Relaxed structures: Amm2 BaTiO3(100) on I4/mmm PbF4(001)

5 cells of BaTiO3(100) on 4 of PbF4(001), with [01-3] along [100]; the film is strained by −4.5% and −4.7% in the plane and +9.4% along its normal. The learned potential PET-MAD placed the film on the substrate, for up to three pairs of terminations. DFT then relaxed up to 6 Å on each side of the interface, with the rest of the substrate held and the rest of the film rigid, and the same atoms of each slab alone.

The interface (25 Ba, 80 F, 75 O, 20 Pb and 25 Ti atoms), relaxed in r2SCAN+rVV10:
225
Lattice="8.5613 0 0 0 8.5613 0 0 0 56" pbc="T T F"
F 4.27 0.003 7.307
F 8.551 0.003 7.307
F 4.27 4.284 7.307
F 8.551 4.284 7.307
F 4.274 2.141 9.222
F 8.554 2.141 9.222
F 2.136 4.276 9.221
F 6.417 4.276 9.221
F 4.274 6.421 9.222
F 8.554 6.421 9.222
F 2.136 8.557 9.221
F 6.417 8.557 9.221
Pb 4.277 0.001 9.263
Pb 8.557 0.001 9.263
Pb 4.277 4.282 9.263
Pb 8.557 4.282 9.263
F 0.001 0.005 11.233
F 4.282 0.005 11.233
F 0.001 4.285 11.233
F 4.282 4.285 11.233
F 2.142 2.143 11.284
F 6.422 2.143 11.284
F 2.142 6.423 11.284
F 6.422 6.423 11.284
F 2.14 0 13.257
F 6.421 0 13.257
F 0 2.14 13.257
Pb 2.14 2.14 13.257
F 4.281 2.14 13.257
Pb 6.421 2.14 13.257
F 2.14 4.281 13.257
F 6.421 4.281 13.257
F 0 6.421 13.257
Pb 2.14 6.421 13.257
F 4.281 6.421 13.257
Pb 6.421 6.421 13.257
F 0 0 15.122
F 4.281 0 15.122
F 0 4.281 15.122
F 4.281 4.281 15.122
F 2.14 2.14 15.239
F 6.421 2.14 15.239
F 2.14 6.421 15.239
F 6.421 6.421 15.239
Pb 0 0 17.103
F 2.14 0 17.103
Pb 4.281 0 17.103
F 6.421 0 17.103
F 0 2.14 17.103
F 4.281 2.14 17.103
Pb 0 4.281 17.103
F 2.14 4.281 17.103
Pb 4.281 4.281 17.103
F 6.421 4.281 17.103
F 0 6.421 17.103
F 4.281 6.421 17.103
F 2.14 2.14 18.967
F 6.421 2.14 18.967
F 2.14 6.421 18.967
F 6.421 6.421 18.967
F 0 0 19.084
F 4.281 0 19.084
F 0 4.281 19.084
F 4.281 4.281 19.084
F 2.14 0 20.948
F 6.421 0 20.948
F 0 2.14 20.948
Pb 2.14 2.14 20.948
F 4.281 2.14 20.948
Pb 6.421 2.14 20.948
F 2.14 4.281 20.948
F 6.421 4.281 20.948
F 0 6.421 20.948
Pb 2.14 6.421 20.948
F 4.281 6.421 20.948
Pb 6.421 6.421 20.948
F 0.011 4.338 22.635
F 4.286 0.12 22.658
F 2.005 2.075 22.95
F 6.575 2.188 22.95
F 4.254 3.981 22.85
F 2.256 6.51 22.934
F 6.381 6.475 22.947
F 8.381 8.362 22.924
Pb 8.316 3.432 24.521
Pb 3.504 8.245 24.56
Pb 7.824 7.701 24.752
Pb 4.032 4 24.853
F 4.283 6.048 24.892
F 1.998 4.27 25.029
F 7.693 5.656 25.049
F 1.248 7.388 25.242
F 5.853 8.164 25.188
F 3.669 2.033 25.379
F 5.979 3.605 25.404
F 8.147 1.058 25.492
F 2.517 0.047 27.232
F 0.6 3.368 27.219
F 4.024 4.785 27.176
F 7.566 7.079 27.19
Ti 2.406 0.007 28.985
Ti 0.665 3.409 28.98
Ti 4.1 5.085 28.965
Ti 7.561 6.864 28.965
O 5.778 5.886 29.308
O 3.239 6.715 29.334
O 1.516 1.622 29.389
O 7.505 2.483 29.446
O 2.343 4.179 29.393
O 8.348 5.074 29.354
O 0.67 7.621 29.382
O 4.085 0.751 29.454
O 4.929 3.324 29.457
O 6.66 8.456 29.459
Ti 5.822 1.68 29.564
Ba 1.522 5.92 31.314
Ba 8.439 0.763 31.384
Ba 3.163 2.517 31.384
Ba 6.679 4.289 31.368
Ba 4.925 7.56 31.358
O 5.805 1.642 31.517
O 0.644 3.369 31.707
O 4.079 5.056 31.7
O 7.525 6.784 31.707
O 2.389 8.468 31.703
Ti 5.801 1.641 33.455
Ti 0.662 3.361 33.496
Ti 4.082 5.066 33.492
Ti 7.52 6.777 33.496
Ti 2.378 8.479 33.493
O 4.112 0.793 33.709
O 1.519 1.638 33.742
O 7.489 2.483 33.714
O 4.954 3.328 33.709
O 5.8 5.919 33.746
O 6.645 8.511 33.709
O 2.376 4.201 33.756
O 8.361 5.064 33.762
O 3.238 6.774 33.759
O 0.664 7.637 33.759
Ba 8.371 0.784 35.724
Ba 3.234 2.496 35.724
Ba 6.659 4.208 35.724
Ba 1.522 5.921 35.724
Ba 4.946 7.633 35.724
O 5.796 1.638 35.997
O 0.659 3.35 35.997
O 4.083 5.063 35.997
O 7.508 6.775 35.997
O 2.371 8.487 35.997
Ti 5.822 1.656 37.807
Ti 0.685 3.368 37.807
Ti 4.109 5.08 37.807
Ti 7.534 6.793 37.807
Ti 2.397 8.505 37.807
O 4.07 0.755 38.072
O 1.475 1.618 38.064
O 7.494 2.468 38.072
O 4.899 3.33 38.064
O 2.357 4.18 38.072
O 8.324 5.042 38.064
O 5.782 5.892 38.072
O 3.187 6.755 38.064
O 0.645 7.605 38.072
O 6.612 8.467 38.064
Ba 8.371 0.784 40.069
Ba 3.234 2.496 40.069
Ba 6.659 4.208 40.069
Ba 1.522 5.921 40.069
Ba 4.946 7.633 40.069
O 5.796 1.638 40.342
O 0.659 3.35 40.342
O 4.083 5.063 40.342
O 7.508 6.775 40.342
O 2.371 8.487 40.342
Ti 5.822 1.656 42.151
Ti 0.685 3.368 42.151
Ti 4.109 5.08 42.151
Ti 7.534 6.793 42.151
Ti 2.397 8.505 42.151
O 4.07 0.755 42.417
O 1.475 1.618 42.409
O 7.494 2.468 42.417
O 4.899 3.33 42.409
O 2.357 4.18 42.417
O 8.324 5.042 42.409
O 5.782 5.892 42.417
O 3.187 6.755 42.409
O 0.645 7.605 42.417
O 6.612 8.467 42.409
Ba 8.36 0.774 44.421
Ba 3.224 2.487 44.421
Ba 6.648 4.199 44.421
Ba 1.511 5.911 44.421
Ba 4.936 7.624 44.421
O 5.787 1.633 44.54
O 0.65 3.345 44.54
O 4.075 5.058 44.54
O 7.5 6.77 44.54
O 2.363 8.482 44.54
Ti 5.789 1.63 46.512
Ti 0.652 3.342 46.512
Ti 4.077 5.054 46.512
Ti 7.501 6.767 46.512
Ti 2.365 8.479 46.512
O 4.076 0.772 46.57
O 1.506 1.63 46.569
O 7.5 2.485 46.57
O 4.93 3.342 46.569
O 2.364 4.197 46.57
O 8.355 5.054 46.569
O 5.788 5.909 46.57
O 3.218 6.766 46.569
O 0.651 7.622 46.57
O 6.643 8.479 46.569
Ba 8.362 0.775 48.541
Ba 3.225 2.487 48.541
Ba 6.65 4.199 48.541
Ba 1.513 5.912 48.541
Ba 4.938 7.624 48.541
O 5.789 1.629 48.575
O 0.652 3.341 48.575
O 4.077 5.054 48.575
O 7.501 6.766 48.575
O 2.365 8.478 48.575

The strained slab of Amm2 BaTiO3(100) alone (25 Ba, 75 O and 25 Ti atoms), relaxed in r2SCAN+rVV10:
125
Lattice="8.5613 0 0 0 8.5613 0 0 0 32" pbc="T T F"
O 4.093 0.805 6.513
O 1.529 1.66 6.51
O 7.518 2.517 6.513
O 4.953 3.372 6.51
O 2.381 4.23 6.513
O 8.378 5.084 6.51
O 5.805 5.942 6.513
O 3.241 6.796 6.51
O 0.668 7.654 6.513
O 6.665 8.509 6.51
Ti 5.794 1.609 6.617
Ti 0.657 3.321 6.617
Ti 4.081 5.033 6.617
Ti 7.506 6.746 6.617
Ti 2.369 8.458 6.617
Ba 8.368 0.774 8.486
Ba 3.231 2.486 8.486
Ba 6.655 4.198 8.486
Ba 1.519 5.911 8.486
Ba 4.943 7.623 8.486
O 5.8 1.632 8.571
O 0.663 3.344 8.571
O 4.088 5.056 8.571
O 7.512 6.769 8.571
O 2.376 8.481 8.571
Ti 5.8 1.631 10.545
Ti 0.663 3.344 10.546
Ti 4.087 5.056 10.545
Ti 7.512 6.768 10.545
Ti 2.375 8.48 10.546
O 1.52 1.63 10.65
O 4.944 3.343 10.65
O 8.369 5.055 10.65
O 3.232 6.767 10.65
O 6.657 8.479 10.65
O 4.087 0.775 10.65
O 7.512 2.487 10.65
O 2.375 4.199 10.65
O 5.799 5.912 10.65
O 0.663 7.624 10.65
Ba 8.371 0.776 12.631
Ba 3.234 2.488 12.631
Ba 6.658 4.2 12.631
Ba 1.522 5.913 12.631
Ba 4.946 7.625 12.631
O 5.795 1.63 12.903
O 0.659 3.342 12.903
O 4.083 5.055 12.903
O 7.508 6.767 12.903
O 2.371 8.479 12.903
Ti 5.822 1.648 14.713
Ti 0.685 3.36 14.713
Ti 4.109 5.072 14.713
Ti 7.534 6.785 14.713
Ti 2.397 8.497 14.713
O 4.069 0.747 14.979
O 1.475 1.61 14.97
O 7.494 2.46 14.979
O 4.899 3.322 14.97
O 2.357 4.172 14.979
O 8.324 5.034 14.97
O 5.782 5.884 14.979
O 3.187 6.747 14.97
O 0.645 7.596 14.979
O 6.612 8.459 14.97
Ba 8.371 0.776 16.975
Ba 3.234 2.488 16.975
Ba 6.658 4.2 16.975
Ba 1.522 5.913 16.975
Ba 4.946 7.625 16.975
O 5.795 1.63 17.248
O 0.659 3.342 17.248
O 4.083 5.055 17.248
O 7.508 6.767 17.248
O 2.371 8.479 17.248
Ti 5.822 1.648 19.058
Ti 0.685 3.36 19.058
Ti 4.109 5.072 19.058
Ti 7.534 6.785 19.058
Ti 2.397 8.497 19.058
O 4.069 0.747 19.323
O 1.475 1.61 19.315
O 7.494 2.46 19.323
O 4.899 3.322 19.315
O 2.357 4.172 19.323
O 8.324 5.034 19.315
O 5.782 5.884 19.323
O 3.187 6.747 19.315
O 0.645 7.596 19.323
O 6.612 8.459 19.315
Ba 8.36 0.766 21.327
Ba 3.223 2.479 21.327
Ba 6.648 4.191 21.327
Ba 1.511 5.903 21.327
Ba 4.936 7.615 21.327
O 5.787 1.625 21.447
O 0.65 3.337 21.447
O 4.075 5.05 21.447
O 7.499 6.762 21.447
O 2.363 8.474 21.447
Ti 5.789 1.622 23.418
Ti 0.652 3.334 23.418
Ti 4.077 5.046 23.418
Ti 7.501 6.758 23.418
Ti 2.364 8.471 23.418
O 4.076 0.764 23.476
O 1.506 1.621 23.476
O 7.5 2.477 23.476
O 4.93 3.334 23.476
O 2.364 4.189 23.476
O 8.355 5.046 23.476
O 5.788 5.901 23.476
O 3.218 6.758 23.476
O 0.651 7.613 23.476
O 6.642 8.47 23.476
Ba 8.362 0.767 25.447
Ba 3.225 2.479 25.447
Ba 6.65 4.191 25.447
Ba 1.513 5.904 25.447
Ba 4.938 7.616 25.447
O 5.789 1.621 25.481
O 0.652 3.333 25.481
O 4.077 5.046 25.481
O 7.501 6.758 25.481
O 2.364 8.47 25.481
